Relaxed structures: Fm-3m Pt(110) on P63/mmc Ti2AlN(10-10)

11 cells of Pt(110) on 3 of Ti2AlN(10-10), with [3-3-2] along [1-210]; the film is strained by +4.2% and −3.3% in the plane and −0.3% along its normal. The learned potential PET-MAD placed the film on the substrate, for up to three pairs of terminations. DFT then relaxed up to 6 Å on each side of the interface, with the rest of the substrate held and the rest of the film rigid, and the same atoms of each slab alone.

The interface (Al30N30Pt99Ti60), relaxed in r2SCAN+rVV10:
219
Lattice="8.9254 0 0 0 13.6051 0 0 0 38.4" pbc="T T F"
Al 0.002 10.201 6.82
Al 2.977 10.201 6.82
Al 5.952 10.201 6.82
Ti 1.49 7.944 7.551
Ti 4.465 7.944 7.551
Ti 7.44 7.944 7.551
Ti 1.492 12.457 7.554
Ti 4.468 12.457 7.554
Ti 7.443 12.457 7.554
N 0.001 0.047 8.178
N 2.977 0.047 8.178
N 5.952 0.047 8.178
N 0.003 6.752 8.179
N 2.978 6.752 8.179
N 5.953 6.752 8.179
Ti 1.489 1.142 9.092
Ti 4.464 1.142 9.092
Ti 7.439 1.142 9.092
Ti 1.491 5.659 9.093
Ti 4.466 5.659 9.093
Ti 7.441 5.659 9.093
Al 1.488 10.204 9.2
Al 4.464 10.204 9.2
Al 7.439 10.204 9.2
Al 0.003 3.402 9.978
Al 2.978 3.402 9.978
Al 5.953 3.402 9.978
Ti 0.001 7.959 9.979
Ti 2.976 7.959 9.979
Ti 5.951 7.959 9.979
Ti 0 12.447 9.98
Ti 2.975 12.447 9.98
Ti 5.95 12.447 9.98
N 1.488 0.016 10.821
N 4.463 0.016 10.821
N 7.439 0.016 10.821
N 1.488 6.785 10.821
N 4.463 6.785 10.821
N 7.439 6.785 10.821
Ti 0.001 1.163 11.687
Ti 2.976 1.163 11.687
Ti 5.951 1.163 11.687
Ti 0.001 5.64 11.686
Ti 2.976 5.64 11.686
Ti 5.951 5.64 11.686
Al 0 10.204 11.686
Al 2.975 10.204 11.686
Al 5.95 10.204 11.686
Al 1.488 3.401 12.529
Al 4.463 3.401 12.529
Al 7.438 3.401 12.529
Ti 1.488 7.973 12.529
Ti 4.463 7.973 12.529
Ti 7.438 7.973 12.529
Ti 1.488 12.435 12.529
Ti 4.463 12.435 12.529
Ti 7.438 12.435 12.529
N 0 0 13.387
N 2.975 0 13.387
N 5.95 0 13.387
N 0 6.803 13.387
N 2.975 6.803 13.387
N 5.95 6.803 13.387
Ti 7.427 1.159 14.24
Ti 4.47 5.639 14.242
Ti 7.433 5.65 14.242
Al 1.488 10.199 14.238
Al 4.454 10.206 14.21
Ti 4.454 1.149 14.261
Ti 1.489 1.167 14.272
Ti 1.492 5.613 14.259
Al 7.438 10.208 14.258
Al 8.868 3.393 14.854
Al 3.054 3.385 14.975
Al 5.909 3.396 14.97
Ti 2.99 7.921 15.119
Ti 0.016 7.969 15.118
Ti 5.934 7.974 15.111
Ti 0.005 12.439 15.116
Ti 2.964 12.459 15.141
Ti 5.923 12.462 15.119
N 7.423 0.042 15.933
N 4.437 0.014 16.018
N 1.503 6.741 15.968
N 4.465 6.783 15.996
N 7.442 6.826 15.961
N 1.479 13.584 16.02
Al 3.044 10.179 16.647
Al 5.912 10.218 16.707
Ti 5.964 5.676 16.793
Al 0.059 10.177 16.784
Ti 8.911 1.108 16.859
Ti 2.953 1.19 16.887
Ti 5.937 1.157 16.888
Ti 3.011 5.549 16.88
Ti 8.906 5.687 16.866
Al 1.327 3.378 17.04
Al 7.474 3.429 17.205
Al 4.684 3.393 17.515
Ti 1.543 7.872 17.643
Ti 7.401 8.02 17.646
Ti 7.385 12.514 17.602
Ti 4.439 7.953 17.814
Ti 1.444 12.366 17.782
Ti 4.429 12.41 17.778
N 6.027 6.759 18.508
N 8.914 6.818 18.512
N 2.965 6.667 18.555
N 2.86 13.557 18.606
N 5.925 13.556 18.595
N 8.834 13.561 18.56
Pt 7.385 10.451 18.766
Pt 2.164 10.079 18.899
Pt 4.794 10.14 19.018
Al 2.743 3.488 19.085
Ti 4.361 0.967 19.519
Al 6.509 2.566 19.528
Al 0.054 3.75 19.539
Ti 4.599 5.786 19.558
Ti 1.325 0.728 19.745
Pt 0.136 8.695 19.721
Ti 7.51 6.497 19.902
Ti 7.349 13.347 20.184
Ti 1.965 6.967 20.306
Pt 3.217 12.175 20.276
Pt 0.323 11.132 20.565
Pt 4.496 3.453 20.766
Pt 4.089 8.121 20.825
Pt 6.58 9.087 20.871
Pt 7.038 4.361 21.103
Pt 8.237 1.941 21.217
Pt 1.842 2.874 21.157
Pt 0.692 5.201 21.451
Pt 5.668 1.26 21.704
Pt 3.074 0.677 21.942
Pt 1.925 9.213 21.898
Pt 4.467 10.563 21.913
Pt 6.951 11.705 21.933
Pt 3.385 5.534 21.953
Pt 5.928 6.588 22.033
Pt 0.535 13.255 21.994
Pt 8.495 7.717 22.122
Pt 2.409 11.725 23.247
Pt 0.009 10.432 23.349
Pt 3.254 3.037 23.431
Pt 5.612 4.184 23.407
Pt 4.906 12.852 23.351
Pt 7.378 0.455 23.497
Pt 0.84 1.838 23.519
Pt 7.992 5.421 23.535
Pt 1.603 6.773 23.518
Pt 4.016 8.01 23.497
Pt 6.464 9.222 23.501
Pt 5.288 1.743 24.7
Pt 7.68 2.997 24.735
Pt 1.179 4.267 24.744
Pt 2.877 0.519 24.767
Pt 3.612 5.476 24.782
Pt 6.024 6.729 24.826
Pt 8.485 7.968 24.838
Pt 1.995 9.265 24.772
Pt 4.415 10.498 24.761
Pt 6.914 11.65 24.784
Pt 0.464 12.875 24.795
Pt 7.292 0.551 26.188
Pt 0.801 1.788 26.188
Pt 3.235 3.024 26.188
Pt 5.67 4.261 26.188
Pt 8.104 5.498 26.188
Pt 1.613 6.735 26.188
Pt 4.047 7.972 26.188
Pt 6.481 9.209 26.188
Pt 8.915 10.445 26.188
Pt 2.424 11.682 26.188
Pt 4.858 12.919 26.188
Pt 2.832 0.554 27.545
Pt 5.266 1.791 27.545
Pt 7.7 3.028 27.545
Pt 1.209 4.265 27.545
Pt 3.643 5.502 27.545
Pt 6.077 6.739 27.545
Pt 8.512 7.975 27.545
Pt 2.02 9.212 27.545
Pt 4.455 10.449 27.545
Pt 6.889 11.686 27.545
Pt 0.398 12.923 27.545
Pt 7.297 0.557 28.916
Pt 0.806 1.794 28.916
Pt 3.24 3.031 28.916
Pt 5.674 4.268 28.916
Pt 8.108 5.505 28.916
Pt 1.617 6.741 28.916
Pt 4.051 7.978 28.916
Pt 6.486 9.215 28.916
Pt 8.92 10.452 28.916
Pt 2.429 11.689 28.916
Pt 4.863 12.925 28.916
Pt 2.835 0.555 30.415
Pt 5.27 1.792 30.415
Pt 7.704 3.028 30.415
Pt 1.213 4.265 30.415
Pt 3.647 5.502 30.415
Pt 6.081 6.739 30.415
Pt 8.515 7.976 30.415
Pt 2.024 9.212 30.415
Pt 4.458 10.449 30.415
Pt 6.892 11.686 30.415
Pt 0.401 12.923 30.415
Pt 7.299 0.554 31.577
Pt 0.807 1.791 31.577
Pt 3.242 3.028 31.577
Pt 5.676 4.265 31.577
Pt 8.11 5.502 31.577
Pt 1.619 6.738 31.577
Pt 4.053 7.975 31.577
Pt 6.487 9.212 31.577
Pt 8.921 10.449 31.577
Pt 2.43 11.686 31.577
Pt 4.864 12.922 31.577

The strained slab of Fm-3m Pt(110) alone (Pt99), relaxed in r2SCAN+rVV10:
99
Lattice="8.9254 0 0 0 13.6051 0 0 0 24" pbc="T T F"
Pt 7.002 0.151 6.655
Pt 0.511 1.388 6.655
Pt 2.945 2.625 6.655
Pt 5.379 3.862 6.655
Pt 7.813 5.099 6.655
Pt 1.322 6.335 6.655
Pt 3.757 7.572 6.655
Pt 6.191 8.809 6.655
Pt 8.624 10.046 6.655
Pt 2.134 11.283 6.655
Pt 4.568 12.52 6.655
Pt 2.577 0.211 7.791
Pt 5.011 1.448 7.791
Pt 7.445 2.685 7.791
Pt 0.954 3.922 7.791
Pt 3.388 5.159 7.791
Pt 5.822 6.395 7.792
Pt 8.257 7.632 7.791
Pt 1.765 8.869 7.79
Pt 4.199 10.106 7.79
Pt 6.634 11.343 7.791
Pt 0.142 12.579 7.791
Pt 7.145 0.377 9.3
Pt 0.654 1.614 9.3
Pt 3.088 2.85 9.3
Pt 5.522 4.087 9.3
Pt 7.957 5.324 9.3
Pt 1.466 6.561 9.3
Pt 3.9 7.798 9.3
Pt 6.334 9.034 9.3
Pt 8.768 10.271 9.3
Pt 2.277 11.508 9.3
Pt 4.711 12.745 9.3
Pt 2.722 0.452 10.618
Pt 5.156 1.689 10.618
Pt 7.59 2.926 10.618
Pt 1.099 4.163 10.618
Pt 3.533 5.4 10.618
Pt 5.967 6.637 10.618
Pt 8.402 7.873 10.618
Pt 1.91 9.11 10.618
Pt 4.345 10.347 10.618
Pt 6.779 11.584 10.618
Pt 0.288 12.821 10.618
Pt 7.202 0.497 12.004
Pt 0.711 1.734 12.004
Pt 3.146 2.971 12.004
Pt 5.58 4.207 12.004
Pt 8.014 5.444 12.004
Pt 1.523 6.681 12.004
Pt 3.957 7.918 12.004
Pt 6.391 9.155 12.004
Pt 8.825 10.392 12.004
Pt 2.334 11.628 12.004
Pt 4.768 12.865 12.004
Pt 2.742 0.501 13.361
Pt 5.176 1.737 13.361
Pt 7.61 2.974 13.361
Pt 1.119 4.211 13.361
Pt 3.553 5.448 13.361
Pt 5.987 6.685 13.361
Pt 8.422 7.922 13.361
Pt 1.931 9.158 13.361
Pt 4.365 10.395 13.361
Pt 6.799 11.632 13.361
Pt 0.308 12.869 13.361
Pt 7.207 0.503 14.732
Pt 0.716 1.74 14.732
Pt 3.15 2.977 14.732
Pt 5.584 4.214 14.732
Pt 8.018 5.451 14.732
Pt 1.527 6.688 14.732
Pt 3.962 7.924 14.732
Pt 6.396 9.161 14.732
Pt 8.83 10.398 14.732
Pt 2.339 11.635 14.732
Pt 4.773 12.872 14.732
Pt 2.745 0.501 16.231
Pt 5.18 1.738 16.231
Pt 7.614 2.974 16.231
Pt 1.123 4.211 16.231
Pt 3.557 5.448 16.231
Pt 5.991 6.685 16.231
Pt 8.425 7.922 16.231
Pt 1.934 9.159 16.231
Pt 4.368 10.396 16.231
Pt 6.803 11.632 16.231
Pt 0.311 12.869 16.231
Pt 7.209 0.5 17.393
Pt 0.718 1.737 17.393
Pt 3.152 2.974 17.393
Pt 5.586 4.211 17.393
Pt 8.02 5.448 17.393
Pt 1.529 6.684 17.393
Pt 3.963 7.921 17.393
Pt 6.397 9.158 17.393
Pt 8.832 10.395 17.393
Pt 2.34 11.632 17.393
Pt 4.775 12.869 17.393
